Relaxed structures from a DFT study of gaseous TiH3Cl; name: chlorotrihydridotitanium

They can include metastable forms and fragments. An ion may have rearranged or come apart. Learned potentials proposed many of the starting structures.

The neutral form of TiH3Cl (1 Cl, 3 H and 1 Ti atoms, singlet), relaxed in ωB97X-D3(BJ):
5
pbc="F F F"
Ti -0.045 -0.012 -0.076
H 0.272 -1.542 -0.696
H -1.695 0.13 0.213
H 0.413 1.143 -1.207
Cl 1.056 0.281 1.767

The cation of TiH3Cl (1 Cl, 3 H and 1 Ti atoms, charge +1, doublet), relaxed in ωB97X-D3(BJ):
5
pbc="F F F"
Ti 0.199 0.714 0.474
H -0.154 -0.395 -1.199
H -1.437 0.652 0.224
H 0.575 -0.197 -1.348
Cl 0.816 -0.774 1.849

The anion of TiH3Cl (1 Cl, 3 H and 1 Ti atoms, charge -1, doublet), relaxed in ωB97X-D3(BJ):
5
pbc="F F F"
Ti -0.042 0.004 -0.054
H 0.339 -1.636 -0.635
H -1.814 0.168 0.085
H 0.335 1.219 -1.307
Cl 1.181 0.245 1.91
